Relaxed point defects in Mg5ZnO6 (C2/m)

Each is one defect in a periodic cell, named by the atoms that it adds and removes. Nearby atoms may have rearranged, and its site needn't be the most stable one. Unless it was free, the lattice is the bulk crystal's, which may come from another functional.

O in place of one Mg atom (Mg39O49Zn8, charge -4), loosely relaxed in r2SCAN:
96
Lattice="3.4586 0 -9.7303 -10.3287 0 -0.0095 -3.4351 8.9404 -4.8699" pbc="T T T"
O -6.719 8.875 -13.519
O -9.428 7.237 -13.367
O -4.413 7.293 -13.413
O -2.171 8.632 -13.146
Zn -0.837 4.469 -12.165
Mg -3.45 5.969 -12.161
Mg -6.097 7.43 -12.204
Mg -0.935 7.43 -12.178
Zn -6.01 4.426 -12.139
Mg -8.564 5.972 -12.144
Zn -3.655 8.935 -12.11
O -5.064 2.937 -11.001
O 0.043 2.989 -10.961
O -2.575 4.46 -10.962
O -10.413 8.923 -10.96
O -7.743 4.472 -10.944
O -5.127 5.937 -10.927
O 0.031 5.963 -10.94
O -7.667 7.349 -10.901
O -5.207 8.92 -10.93
O -2.588 7.331 -10.834
Mg -4.104 1.408 -9.894
Mg -9.417 7.464 -9.836
Mg 1.211 1.289 -9.668
Mg -6.715 2.687 -9.657
Mg -1.602 2.991 -9.744
Mg -9.41 4.441 -9.739
Mg -4.25 4.414 -9.716
Mg -6.855 5.908 -9.739
Mg -1.7 5.93 -9.716
Mg -4.297 7.429 -9.707
Mg -1.731 8.898 -9.74
O -7.327 1.01 -8.968
O -11.162 7.407 -8.567
O -8.561 8.925 -8.564
O -3.386 8.922 -8.559
O -0.902 1.525 -8.517
O -5.209 1.836 -8.484
O -8.716 3.058 -8.452
O -3.18 3.151 -8.544
O -5.958 4.488 -8.52
O -0.762 4.523 -8.547
O -8.58 5.989 -8.547
O -3.439 5.989 -8.511
O -6.016 7.425 -8.534
Zn -5.858 0.139 -8.171
Mg -2.758 1.499 -7.387
Zn -10.272 8.9 -7.379
Mg -0.053 2.974 -7.302
Zn -7.735 4.432 -7.332
Zn -2.514 4.513 -7.296
Mg -10.276 5.971 -7.343
Mg -5.152 5.958 -7.317
Mg -7.704 7.43 -7.331
Mg -7.953 1.451 -7.248
Mg -5.08 3.067 -7.167
Mg -2.587 7.485 -7.24
Zn -5.055 8.935 -7.212
O -11.894 8.92 -6.194
O -6.875 2.946 -6.078
O -9.499 4.48 -6.063
O -6.874 5.935 -6.086
O -1.682 5.985 -6.088
O -4.341 7.326 -6.141
O -9.396 7.389 -6.126
O -6.87 8.904 -6.077
O 0.817 1.537 -5.997
O -4.227 1.596 -5.969
O -1.691 2.986 -6.046
O -4.319 4.495 -6.023
Mg -5.989 1.438 -4.959
Mg -3.467 -0.001 -4.929
Mg -8.613 2.983 -4.864
Mg -11.183 4.478 -4.877
Mg -6.026 4.457 -4.854
Mg -8.622 5.914 -4.884
Mg -3.455 6 -4.88
Mg -6.006 7.408 -4.867
Mg -11.174 7.467 -4.896
Mg -8.51 8.904 -4.871
Mg -0.887 1.491 -4.833
Mg -3.415 2.997 -4.846
O -7.734 1.502 -3.71
O -2.61 1.508 -3.694
O -10.314 3.001 -3.714
O -5.174 2.954 -3.674
O -7.709 4.436 -3.687
O -2.549 4.459 -3.68
O -10.352 5.935 -3.683
O -5.187 5.912 -3.664
Mg -6.844 2.963 -2.48
Mg -1.731 3.029 -2.468
Mg -9.461 1.453 -2.424
Mg -4.234 1.488 -2.437
O -0.889 1.635 -1.524
O -5.911 1.52 -1.26

O in place of one Mg atom (Mg39O49Zn8, charge -3, atomic moments summing to 0.9 μB), loosely relaxed in r2SCAN:
96
Lattice="3.4586 0 -9.7303 -10.3287 0 -0.0095 -3.4351 8.9404 -4.8699" pbc="T T T"
O -6.81 8.916 -13.452
O -4.409 7.335 -13.409
O -9.38 7.249 -13.343
O -2.143 8.733 -13.27
Mg -0.863 7.514 -12.294
Zn -0.835 4.483 -12.169
Mg -8.57 5.939 -12.151
Mg -3.438 5.975 -12.175
Mg -6.081 7.422 -12.194
Zn -3.596 8.911 -12.107
O -5.09 2.95 -11.002
O 0.036 2.969 -10.953
O -2.585 4.467 -10.958
O -10.358 8.937 -10.951
O -7.746 4.463 -10.944
O -5.132 5.957 -10.939
O 0.027 5.959 -10.943
O -7.694 7.382 -10.922
O -2.581 7.384 -10.889
O -5.198 8.931 -10.933
Mg -4.189 1.447 -9.844
Mg -9.42 4.434 -9.753
Mg -9.437 7.451 -9.811
Mg -6.895 8.933 -9.779
Mg 1.079 1.329 -9.701
Mg -6.825 2.701 -9.696
Mg -1.643 2.991 -9.747
Mg -4.279 4.431 -9.733
Mg -6.862 5.915 -9.746
Mg -1.698 5.948 -9.748
Mg -4.297 7.438 -9.714
Mg -1.716 8.907 -9.74
O -7.186 0.675 -8.837
O -0.769 4.488 -8.55
O -11.17 7.407 -8.575
O -8.568 8.929 -8.559
O -3.393 8.932 -8.553
O -0.905 1.527 -8.523
O -5.492 1.839 -8.522
O -8.622 2.965 -8.517
O -3.28 3.075 -8.531
O -5.964 4.519 -8.523
O -8.595 5.972 -8.548
O -3.431 5.983 -8.535
O -6.029 7.432 -8.55
Zn -5.46 0.079 -7.706
Zn -10.283 8.915 -7.361
Mg -2.64 1.506 -7.335
Mg -0.012 2.96 -7.316
Zn -7.711 4.45 -7.337
Zn -2.521 4.508 -7.318
Mg -10.298 5.97 -7.337
Mg -5.154 5.965 -7.331
Mg -7.719 7.435 -7.331
Mg -7.842 1.49 -7.237
Mg -5.06 3.078 -7.228
Mg -2.588 7.488 -7.244
Zn -5.072 8.932 -7.216
O -4.345 7.328 -6.16
O -11.905 8.934 -6.198
O -6.863 2.956 -6.081
O -1.686 2.964 -6.066
O -9.486 4.462 -6.092
O -6.88 5.949 -6.088
O -1.686 5.978 -6.092
O -9.416 7.399 -6.109
O -6.902 8.914 -6.096
O 0.856 1.528 -6.03
O -4.248 1.554 -6.034
O -4.306 4.486 -6.04
Mg -5.989 1.462 -4.919
Mg -8.608 2.989 -4.865
Mg -3.421 2.992 -4.861
Mg -6.015 4.467 -4.869
Mg -0.852 4.472 -4.875
Mg -8.625 5.925 -4.886
Mg -3.438 6.015 -4.881
Mg -6.017 7.417 -4.909
Mg -11.227 7.482 -4.894
Mg -8.56 8.916 -4.869
Mg -0.867 1.483 -4.842
O -7.735 1.513 -3.715
O -2.603 1.504 -3.694
O -10.322 2.975 -3.706
O -5.171 2.954 -3.678
O -7.701 4.45 -3.693
O -2.547 4.44 -3.684
O -10.337 5.929 -3.683
O -5.181 5.945 -3.68
Mg -6.857 2.967 -2.472
Mg -1.731 3.002 -2.466
Mg -9.468 1.45 -2.411
Mg -4.257 1.489 -2.435
Zn -9.466 4.429 -2.423
O -0.906 1.62 -1.41
O -5.948 1.523 -1.236

O in place of one Zn atom (Mg40O49Zn7, charge +2), loosely relaxed in r2SCAN:
96
Lattice="3.4586 0 -9.7303 -10.3287 0 -0.0095 -3.4351 8.9404 -4.8699" pbc="T T T"
O -9.458 7.447 -13.402
O -4.296 7.442 -13.39
Mg -8.591 5.97 -12.184
Mg -3.423 5.968 -12.183
Mg -5.999 7.443 -12.179
Mg -0.853 7.447 -12.177
Zn -8.567 8.931 -12.187
Zn -3.439 8.934 -12.159
O -5.103 2.958 -10.967
O 0.012 5.986 -10.959
O -7.728 7.428 -10.959
O 0.061 2.956 -10.897
O -7.754 4.455 -10.912
O -2.561 4.464 -10.947
O -5.138 5.96 -10.949
O -2.558 7.439 -10.942
O -10.335 8.923 -10.932
Mg 0.819 1.365 -9.824
Mg -6.759 2.999 -9.825
Mg -4.23 4.471 -9.779
Mg 0.828 4.553 -9.807
Mg -9.476 7.492 -9.768
Mg -4.268 1.474 -9.749
Mg -1.691 2.983 -9.736
Mg -6.875 5.937 -9.731
Mg -1.716 5.957 -9.739
Mg -4.298 7.45 -9.737
Mg -6.864 8.921 -9.733
Mg -1.72 8.932 -9.725
O -5.945 4.445 -8.592
O -8.651 5.993 -8.609
O -3.404 0.003 -8.544
O 1.759 0.06 -8.536
O -6.049 1.536 -8.523
O -0.81 1.532 -8.526
O -3.433 2.961 -8.537
O -0.791 4.45 -8.528
O -3.449 5.961 -8.538
O -11.195 7.422 -8.544
O -6.03 7.409 -8.544
O -8.575 8.913 -8.543
O -8.493 3.148 -8.384
O -7.937 4.077 -7.594
Mg -2.587 1.481 -7.298
Mg -5.16 2.988 -7.303
Zn -2.601 4.484 -7.297
Mg -10.31 5.949 -7.316
Mg -5.213 5.947 -7.286
Mg -7.723 7.373 -7.297
Mg -2.58 7.443 -7.302
Zn -10.313 8.919 -7.3
Zn -5.153 8.906 -7.32
Mg -7.688 1.406 -7.238
Mg -0.098 2.98 -7.225
O -1.739 0.004 -6.065
O -4.303 1.493 -6.079
O 0.891 1.535 -6.097
O -9.549 4.448 -6.056
O -4.328 4.466 -6.078
O -1.71 5.958 -6.078
O -9.456 7.417 -6.098
O -4.274 7.447 -6.076
O -6.911 8.921 -6.094
O -6.851 2.908 -6.044
O -1.735 2.956 -6.05
O -6.828 6.039 -6.024
Mg -8.601 3.001 -4.885
Mg -3.456 2.985 -4.87
Mg -6.054 4.506 -4.924
Mg -8.562 5.937 -4.93
Mg -3.452 5.958 -4.875
Mg -11.181 7.449 -4.889
Mg -6.015 7.455 -4.869
Mg -8.608 8.917 -4.884
Mg -5.995 1.427 -4.836
Mg -0.87 1.473 -4.848
Mg -0.911 4.471 -4.828
O 0.02 0.004 -3.665
O -7.739 1.499 -3.68
O -10.339 2.963 -3.664
O -5.175 2.967 -3.675
O -7.724 4.469 -3.686
O -10.34 5.969 -3.682
O -5.162 5.987 -3.654
O -2.597 1.504 -3.649
O -2.574 4.468 -3.65
Mg -9.456 1.481 -2.454
Mg -6.874 2.975 -2.458
Zn -9.453 4.483 -2.479
Zn -4.318 4.474 -2.464
Mg -4.302 1.463 -2.443
Mg -1.721 2.97 -2.424
O -8.622 0.005 -1.211
O -5.998 1.503 -1.217
O -0.859 1.539 -1.159
Mg -10.323 0.005 -0.015

O in place of one Zn atom (Mg40O49Zn7, charge -2), loosely relaxed in r2SCAN:
96
Lattice="3.4586 0 -9.7303 -10.3287 0 -0.0095 -3.4351 8.9404 -4.8699" pbc="T T T"
O -9.462 7.444 -13.4
O -4.294 7.449 -13.39
Zn -6.01 4.477 -12.174
Mg -8.575 5.993 -12.183
Mg -3.428 5.974 -12.18
Mg -5.996 7.444 -12.17
Mg -0.844 7.448 -12.166
O -0.012 2.958 -11.008
O -7.748 4.516 -10.977
O -5.117 6.003 -10.961
O 0.008 6.01 -10.971
O -7.705 7.454 -10.955
O -5.129 2.955 -10.944
O -2.589 4.483 -10.932
O -2.551 7.438 -10.939
O -10.328 8.907 -10.913
Mg 0.828 1.382 -9.814
Mg -9.481 4.627 -9.793
Mg -6.864 0.021 -9.736
Mg -4.286 1.498 -9.727
Mg -1.677 2.999 -9.727
Mg -6.89 3.064 -9.655
Mg -4.264 4.478 -9.746
Mg -6.89 5.913 -9.67
Mg -1.715 5.97 -9.722
Mg -9.452 7.497 -9.738
Mg -4.292 7.456 -9.734
Mg -6.859 8.934 -9.734
O 1.472 2.986 -9.028
O -5.858 4.494 -8.62
O -8.663 6.083 -8.621
O -3.391 0.007 -8.543
O 1.773 0.024 -8.52
O -6.012 1.498 -8.525
O -0.853 1.503 -8.53
O -3.416 2.958 -8.531
O -0.825 4.498 -8.539
O -3.423 6.002 -8.53
O -11.206 7.444 -8.528
O -6.019 7.438 -8.534
O -3.401 8.936 -8.534
O -8.143 3.199 -7.75
Zn -5.108 0.014 -7.3
Zn 0.006 0.028 -7.294
Mg -2.557 1.518 -7.301
Mg -5.258 3.038 -7.29
Mg 0.133 3.057 -7.279
Zn -2.57 4.472 -7.299
Mg -10.241 5.922 -7.299
Mg -5.225 5.919 -7.305
Mg -7.735 7.347 -7.307
Mg -2.574 7.439 -7.29
Zn -10.32 8.929 -7.295
Zn -5.135 8.924 -7.317
Mg -7.638 1.443 -7.173
O -1.734 0.004 -6.06
O -4.251 1.495 -6.071
O -1.704 2.958 -6.07
O -4.317 4.478 -6.061
O -1.725 6 -6.065
O -9.45 7.44 -6.078
O -4.274 7.445 -6.066
O -6.919 8.93 -6.09
O 0.878 1.477 -6.035
O -9.609 4.508 -5.956
O -6.818 6.056 -6.01
O -6.751 2.853 -5.901
Mg -8.559 3.046 -4.956
Mg -0.844 1.494 -4.863
Mg -3.444 2.994 -4.877
Mg -6.065 4.473 -4.929
Mg -8.577 5.912 -4.938
Mg -3.447 5.957 -4.878
Mg -11.178 7.457 -4.881
Mg -6.016 7.454 -4.867
Mg -8.607 8.927 -4.878
Mg -8.603 0.005 -4.843
Mg -5.979 1.467 -4.811
Mg -0.875 4.481 -4.843
O -5.119 0.015 -3.661
O -2.582 1.51 -3.668
O -7.714 4.48 -3.657
O -2.553 4.484 -3.673
O -10.345 6.016 -3.652
O -5.164 5.992 -3.653
O -7.756 1.491 -3.63
O -10.346 2.954 -3.648
O -5.152 2.963 -3.634
Zn -4.315 4.466 -2.462
Mg -9.463 1.511 -2.434
Mg -4.304 1.486 -2.448
Mg -6.887 2.979 -2.445
Mg -1.717 2.982 -2.414
O -8.631 0.003 -1.191
O -6.008 1.512 -1.201
O -0.838 1.484 -1.23

O in place of one Zn atom (Mg40O49Zn7, charge -4), loosely relaxed in r2SCAN:
96
Lattice="3.4586 0 -9.7303 -10.3287 0 -0.0095 -3.4351 8.9404 -4.8699" pbc="T T T"
O -4.307 7.428 -13.398
O -9.471 7.455 -13.396
O -6.864 8.933 -13.421
O -1.675 8.915 -13.404
Mg -8.576 5.985 -12.176
Mg -3.443 5.962 -12.19
Mg -6.001 7.44 -12.176
Mg -0.847 7.457 -12.171
O -0.129 2.967 -11.151
O -5.053 2.966 -11.02
O -5.12 6.004 -10.975
O 0.001 6.027 -10.974
O -2.547 7.434 -10.957
O -7.701 7.451 -10.955
O -7.761 4.543 -10.934
O -2.609 4.502 -10.939
O -10.322 8.896 -10.914
O -5.142 8.923 -10.937
Mg 0.807 1.301 -9.856
Mg -6.886 0.056 -9.75
Mg -4.283 4.449 -9.773
Mg 0.806 4.6 -9.81
Mg -4.269 7.453 -9.753
Mg -4.329 1.538 -9.744
Mg -1.648 2.972 -9.748
Mg -6.874 5.938 -9.704
Mg -1.733 5.971 -9.735
Mg -9.452 7.468 -9.743
Mg -6.822 8.923 -9.746
O 1.242 2.903 -9.199
Mg -7.238 3.267 -9.108
O -0.929 1.417 -8.564
O -5.831 4.548 -8.603
O -0.864 4.528 -8.554
O -8.665 6.069 -8.622
O -3.392 8.928 -8.561
O -6.038 1.523 -8.513
O -3.422 2.955 -8.537
O -3.421 6.014 -8.54
O -11.206 7.439 -8.535
O -6.005 7.431 -8.546
O -8.523 8.902 -8.528
Mg 0.414 3.145 -7.447
Zn -5.134 8.912 -7.352
Zn -5.111 0.043 -7.297
Zn 0.01 0.061 -7.306
Mg -2.534 1.522 -7.303
Mg -5.243 3.046 -7.254
O -7.975 3.348 -7.287
Zn -2.538 4.455 -7.297
Mg -10.28 5.945 -7.303
Mg -5.199 5.929 -7.302
Mg -7.738 7.325 -7.313
Mg -2.584 7.451 -7.299
Zn -10.344 8.932 -7.279
Mg -7.639 1.476 -7.178
O -4.179 1.433 -6.076
O -4.272 4.5 -6.062
O -1.745 6.033 -6.068
O -9.469 7.446 -6.082
O -4.28 7.423 -6.071
O -6.958 8.882 -6.104
O 0.892 1.464 -6.039
O -1.743 2.962 -6.046
O -6.814 6.046 -6.012
O -9.688 4.605 -5.945
O -6.437 2.8 -5.729
Mg -8.337 3.223 -5.354
Mg -0.811 1.541 -4.875
Mg -3.448 2.97 -4.861
Mg -5.985 4.485 -4.895
Mg -8.601 5.933 -4.919
Mg -3.429 5.968 -4.881
Mg -6.022 7.437 -4.874
Mg -11.201 7.456 -4.872
Mg -8.645 8.918 -4.883
Mg -8.597 0.031 -4.843
Mg -0.892 4.447 -4.821
Mg -5.934 1.369 -4.741
O -2.586 1.478 -3.684
O -7.702 4.485 -3.719
O -2.558 4.513 -3.674
O -5.16 5.99 -3.655
O -7.723 1.425 -3.612
O -5.122 2.937 -3.597
O -10.424 2.964 -3.591
O -10.357 6.024 -3.633
Mg -4.312 1.458 -2.457
Mg -6.882 2.964 -2.5
Zn -4.33 4.463 -2.478
Mg -9.475 1.546 -2.439
Zn -9.481 4.405 -2.435
Mg -1.734 2.96 -2.324
O -0.884 1.375 -1.297
O -8.651 0.005 -1.179
O -6.026 1.484 -1.205

O in place of one Zn atom (Mg40O49Zn7, charge -1, atomic moments summing to 0.9 μB), loosely relaxed in r2SCAN:
96
Lattice="3.4586 0 -9.7303 -10.3287 0 -0.0095 -3.4351 8.9404 -4.8699" pbc="T T T"
O -9.459 7.446 -13.408
O -4.294 7.452 -13.39
Mg -8.582 5.992 -12.177
Mg -3.422 5.973 -12.179
Mg -6.001 7.446 -12.172
Mg -0.841 7.448 -12.17
O -5.097 2.952 -10.973
O -7.739 4.501 -10.985
O -5.117 5.995 -10.964
O 0.015 5.996 -10.964
O -7.707 7.451 -10.965
O 0.037 2.965 -10.946
O -2.574 4.476 -10.932
O -2.548 7.433 -10.939
O -10.337 8.92 -10.931
Mg 0.842 1.408 -9.789
Mg -6.752 3.053 -9.797
Mg -9.444 4.579 -9.78
Mg -6.865 0.021 -9.738
Mg -4.265 1.488 -9.74
Mg -1.678 2.998 -9.727
Mg -4.252 4.487 -9.749
Mg -6.893 5.911 -9.676
Mg -1.699 5.961 -9.723
Mg -4.29 7.45 -9.734
Mg -9.45 7.483 -9.747
Mg -6.87 8.926 -9.735
Mg -1.712 8.936 -9.716
O -8.561 2.945 -8.903
O -5.875 4.467 -8.631
O -8.659 6.068 -8.625
O -3.39 0.014 -8.547
O 1.768 0.031 -8.519
O -6.035 1.528 -8.53
O -0.824 1.531 -8.511
O -3.41 2.956 -8.532
O -0.785 4.458 -8.528
O -3.42 5.989 -8.531
O -11.201 7.439 -8.533
O -6.017 7.43 -8.539
O -3.405 8.936 -8.531
O -8.365 3.444 -7.57
Zn -5.129 0.008 -7.311
Zn 0.001 0 -7.284
Mg -2.582 1.501 -7.296
Mg -5.214 3.029 -7.318
Zn -2.59 4.488 -7.297
Mg -10.243 5.927 -7.314
Mg -5.238 5.916 -7.311
Mg -7.733 7.349 -7.317
Mg -2.571 7.438 -7.296
Zn -10.306 8.925 -7.305
Zn -5.145 8.914 -7.304
Mg -7.689 1.462 -7.22
Mg -0.053 3.009 -7.188
O -1.743 0.004 -6.059
O -4.278 1.501 -6.078
O -4.33 4.474 -6.068
O -1.725 5.988 -6.068
O -9.444 7.435 -6.084
O -4.27 7.448 -6.07
O 0.865 1.486 -6.044
O -6.792 2.867 -5.973
O -1.734 2.952 -6.048
O -9.612 4.498 -5.951
O -6.825 6.057 -6.013
Mg -8.59 3.024 -4.907
Mg -3.46 2.991 -4.873
Mg -6.067 4.493 -4.934
Mg -8.569 5.927 -4.932
Mg -3.457 5.96 -4.877
Mg -11.174 7.461 -4.89
Mg -6.012 7.461 -4.872
Mg -8.598 8.929 -4.88
Mg -5.994 1.451 -4.837
Mg -0.863 1.471 -4.842
Mg -0.896 4.488 -4.828
O -5.123 0.014 -3.667
O -7.751 1.498 -3.658
O -2.591 1.508 -3.658
O -10.346 2.951 -3.655
O -5.165 2.963 -3.655
O -7.711 4.476 -3.67
O -2.563 4.479 -3.667
O -10.348 6.011 -3.667
O -5.168 5.993 -3.655
Mg -9.451 1.495 -2.453
Mg -6.873 2.977 -2.451
Zn -9.461 4.503 -2.473
Zn -4.309 4.473 -2.454
Mg -4.296 1.481 -2.441
Mg -1.714 2.98 -2.425
O -8.625 0.009 -1.199
O -3.474 0.003 -1.209
O -5.99 1.514 -1.204
O -0.833 1.514 -1.215

O in place of one Zn atom (Mg40O49Zn7, charge -3, atomic moments summing to 0.9 μB), loosely relaxed in r2SCAN:
96
Lattice="3.4586 0 -9.7303 -10.3287 0 -0.0095 -3.4351 8.9404 -4.8699" pbc="T T T"
O -9.471 7.442 -13.401
O -4.302 7.44 -13.398
O -6.848 8.936 -13.419
O -1.671 8.928 -13.403
Mg -8.578 5.984 -12.178
Mg -3.438 5.976 -12.18
Mg -6.002 7.44 -12.177
Mg -0.846 7.443 -12.169
O -0.064 2.954 -11.071
O -5.105 2.962 -10.974
O -7.76 4.512 -10.962
O -5.119 6.01 -10.97
O 0.01 6.003 -10.965
O -7.707 7.448 -10.956
O -2.599 4.49 -10.937
O -2.549 7.439 -10.948
O -10.332 8.911 -10.929
O -5.161 8.937 -10.937
Mg -6.877 0.031 -9.753
Mg 0.801 1.381 -9.84
Mg -4.269 4.464 -9.763
Mg -9.481 4.565 -9.774
Mg -4.316 1.516 -9.731
Mg -1.674 2.985 -9.731
Mg -6.89 5.915 -9.68
Mg -1.719 5.967 -9.728
Mg -9.456 7.478 -9.747
Mg -4.286 7.457 -9.744
Mg -6.844 8.927 -9.74
Mg -7.056 3.122 -9.452
O 1.36 2.909 -9.011
O -0.914 1.45 -8.554
O -5.832 4.532 -8.633
O -8.67 6.079 -8.621
O -3.397 8.939 -8.553
O -6.026 1.494 -8.526
O -3.426 2.955 -8.538
O -0.851 4.514 -8.547
O -3.419 6.014 -8.539
O -11.204 7.448 -8.536
O -6.017 7.437 -8.541
O -8.544 8.93 -8.531
Mg 0.294 3.099 -7.361
O -7.834 3.338 -7.408
Zn -5.115 0.028 -7.303
Zn -0.004 0.042 -7.313
Mg -2.559 1.525 -7.306
Mg -5.314 3.064 -7.269
Zn -2.558 4.457 -7.306
Mg -10.26 5.931 -7.303
Mg -5.212 5.925 -7.31
Mg -7.739 7.337 -7.309
Mg -2.576 7.444 -7.301
Zn -10.336 8.932 -7.289
Zn -5.136 8.929 -7.337
Mg -7.686 1.446 -7.241
O -4.229 1.466 -6.067
O 0.888 1.487 -6.06
O -1.719 2.959 -6.067
O -4.295 4.494 -6.063
O -1.732 6.014 -6.067
O -9.462 7.44 -6.079
O -4.276 7.443 -6.077
O -6.934 8.915 -6.101
O -9.636 4.54 -5.96
O -6.81 6.06 -6.005
O -6.602 2.855 -5.752
Mg -8.477 3.092 -5.082
Mg -8.599 0.019 -4.854
Mg -0.834 1.516 -4.881
Mg -3.449 2.985 -4.879
Mg -6.018 4.499 -4.895
Mg -8.583 5.916 -4.936
Mg -3.438 5.963 -4.882
Mg -11.192 7.455 -4.876
Mg -6.017 7.459 -4.872
Mg -8.629 8.922 -4.886
Mg -5.954 1.416 -4.781
Mg -0.881 4.465 -4.846
O -2.583 1.498 -3.678
O -7.706 4.492 -3.672
O -2.55 4.492 -3.676
O -5.163 5.989 -3.653
O -7.754 1.469 -3.628
O -10.361 2.96 -3.646
O -5.127 2.951 -3.606
O -10.354 6.013 -3.647
Mg -4.311 1.474 -2.45
Mg -6.886 2.973 -2.467
Zn -4.314 4.459 -2.456
Mg -9.472 1.534 -2.435
Mg -1.725 2.972 -2.397
Zn -9.465 4.45 -2.439
O -0.859 1.455 -1.254
O -8.643 0.001 -1.194
O -6.029 1.498 -1.207

Mg in place of one O atom (Mg41O47Zn8, charge +2), loosely relaxed in r2SCAN:
96
Lattice="3.4586 0 -9.7303 -10.3287 0 -0.0095 -3.4351 8.9404 -4.8699" pbc="T T T"
O -9.532 7.409 -13.394
O -4.266 7.421 -13.383
O -6.796 8.939 -13.413
Mg -10.1 8.937 -12.394
Zn -6.037 4.453 -12.153
Mg -8.594 5.947 -12.171
Mg -3.494 5.877 -12.165
Mg -5.901 7.359 -12.168
Mg -1.08 7.053 -12.141
Zn -3.432 8.936 -12.144
Zn -7.931 8.939 -11.893
O -5.14 2.947 -10.932
O 0.016 2.956 -10.935
O -7.766 4.472 -10.937
O -2.594 4.462 -10.932
O -5.125 5.953 -10.922
O 0.014 5.964 -10.921
O -7.643 7.351 -10.891
O -2.583 7.402 -10.921
O -5.195 8.939 -10.927
Mg -6.882 3.015 -9.756
Mg -1.696 -0.001 -9.728
Mg -4.297 1.48 -9.733
Mg 0.855 1.505 -9.741
Mg -1.717 2.992 -9.738
Mg -4.292 4.453 -9.72
Mg 0.852 4.488 -9.739
Mg -6.851 5.916 -9.712
Mg -1.734 5.92 -9.679
Mg -9.424 7.427 -9.699
Mg -4.294 7.444 -9.71
Mg -1.753 8.939 -9.7
Mg -6.793 8.939 -9.597
O -8.678 3.047 -8.581
O -11.187 7.443 -8.554
O -6.099 1.534 -8.524
O -0.83 1.516 -8.511
O -3.445 2.942 -8.521
O -5.996 4.461 -8.524
O -0.85 4.483 -8.523
O -8.613 5.992 -8.525
O -3.451 5.975 -8.516
O -6.017 7.419 -8.501
O -8.553 8.939 -8.54
O 1.862 0.002 -8.428
Mg -2.466 1.577 -7.296
Mg -7.975 1.888 -7.277
Mg -5.154 2.992 -7.298
Mg -0.056 3.061 -7.293
Zn -2.598 4.49 -7.284
Zn -7.74 4.582 -7.307
Mg -10.328 5.98 -7.295
Mg -5.153 5.958 -7.292
Mg -2.569 7.434 -7.309
Mg -7.743 7.451 -7.283
Zn -10.321 8.936 -7.295
O 0.851 1.534 -6.05
O -6.878 2.977 -6.059
O -1.689 2.985 -6.053
O -9.486 4.478 -6.072
O -4.329 4.469 -6.066
O -6.878 5.985 -6.073
O -1.705 5.993 -6.062
O -9.448 7.438 -6.068
O -4.301 7.422 -6.074
O -4.209 1.585 -6.021
O -6.894 8.939 -6.035
Mg -3.476 8.939 -5.055
Mg -11.186 4.485 -4.862
Mg -6.041 4.452 -4.877
Mg -8.612 5.946 -4.876
Mg -3.448 5.929 -4.884
Mg -6.037 7.435 -4.88
Mg -11.191 7.459 -4.874
Mg -5.989 1.51 -4.829
Mg -0.86 1.495 -4.84
Mg -8.628 3.016 -4.82
Mg -3.416 3.021 -4.844
O 0.018 0 -3.652
O -7.752 1.495 -3.683
O -5.178 2.946 -3.655
O -10.344 2.964 -3.654
O -7.746 4.453 -3.663
O -2.563 4.477 -3.656
O -5.246 5.894 -3.711
O -10.342 5.997 -3.662
O -2.583 1.519 -3.63
Zn -1.73 0.001 -2.426
Mg -9.462 1.505 -2.447
Mg -4.308 1.487 -2.411
Mg -6.892 2.959 -2.425
Mg -1.719 2.981 -2.423
Zn -4.308 4.36 -2.436
O -8.64 0 -1.201
O -6.014 1.499 -1.198
O -0.865 1.519 -1.202

Mg in place of one O atom (Mg41O47Zn8, charge +4), relaxed in r2SCAN:
96
Lattice="3.4586 0 -9.7303 -10.3287 0 -0.0095 -3.4351 8.9404 -4.8699" pbc="T T T"
O -9.545 7.443 -13.388
O -4.274 7.407 -13.436
O -6.896 8.929 -13.361
Mg -8.778 8.936 -12.47
Mg -5.836 7.06 -12.385
Mg -0.978 7.287 -12.277
Mg -8.653 5.936 -12.193
Mg -3.412 5.903 -12.176
Zn -6.781 8.9 -11.415
O -7.923 7.475 -10.964
O -5.176 2.954 -10.947
O -0.005 3.003 -10.927
O -7.791 4.504 -10.946
O -2.618 4.493 -10.941
O -5.16 5.97 -10.938
O -0.009 6.069 -10.935
O -2.528 7.466 -10.943
Mg -4.322 1.525 -9.786
Mg -6.911 3.013 -9.759
Mg -1.725 3.064 -9.784
Mg 0.837 1.507 -9.749
Mg -4.324 4.482 -9.739
Mg 0.837 4.474 -9.734
Mg -6.898 5.918 -9.725
Mg -1.743 5.967 -9.733
Mg -4.328 7.429 -9.699
Mg -9.459 7.332 -9.594
O -0.849 1.53 -8.554
O -8.658 3.004 -8.568
O -3.496 2.997 -8.568
O -11.22 7.474 -8.575
O 1.775 0.001 -8.469
O -6.103 1.495 -8.511
O -6.027 4.455 -8.542
O -0.869 4.491 -8.532
O -8.631 5.958 -8.502
O -3.481 5.999 -8.532
O -6.083 7.386 -8.492
Mg -2.419 1.85 -7.472
Mg -7.869 1.653 -7.414
Zn 0.032 0.001 -7.314
Mg -5.209 3 -7.32
Mg 0.016 3.034 -7.305
Zn -7.754 4.479 -7.323
Zn -2.622 4.565 -7.311
Mg -10.368 5.94 -7.291
Mg -5.192 5.941 -7.297
Mg -2.619 7.445 -7.281
Mg -7.793 7.378 -7.212
O -4.435 1.452 -6.085
O 0.912 1.474 -6.07
O -6.889 2.861 -6.073
O -1.718 2.977 -6.061
O -9.506 4.443 -6.085
O -4.354 4.435 -6.078
O -6.896 5.937 -6.077
O -1.742 5.986 -6.083
O -9.485 7.418 -6.057
O -4.328 7.416 -6.059
O -1.613 0.015 -5.986
Mg -8.631 2.971 -4.872
Mg -6.052 4.465 -4.875
Mg -0.888 4.457 -4.87
Mg -8.612 5.869 -4.944
Mg -3.477 5.927 -4.893
Mg -11.218 7.413 -4.93
Mg -6.056 7.433 -4.896
Mg 1.538 0 -4.754
Mg -0.887 1.519 -4.823
Mg -3.455 3.029 -4.85
Mg -6.014 1.606 -4.724
Mg -3.478 0.021 -4.312
O -5.267 0.001 -3.655
O -7.781 1.467 -3.703
O -10.369 2.941 -3.667
O -7.762 4.451 -3.674
O -2.593 4.488 -3.67
O -10.395 5.932 -3.72
O -5.223 5.935 -3.702
O -0.054 0.001 -3.612
O -2.638 1.57 -3.605
O -5.193 2.982 -3.629
Zn -6.944 0.001 -2.398
Mg -9.51 1.494 -2.418
Mg -6.932 2.999 -2.418
Mg -1.756 3.003 -2.419
Zn -9.519 4.366 -2.447
Zn -4.32 4.462 -2.446
Zn -1.694 0.004 -2.337
Mg -4.358 1.571 -2.33
O -8.667 0 -1.176
O -3.498 0.002 -1.215
O -6.051 1.521 -1.182
O -0.889 1.526 -1.183
Mg -5.18 0 -0.01
Mg -0.081 -0.001 -0.044
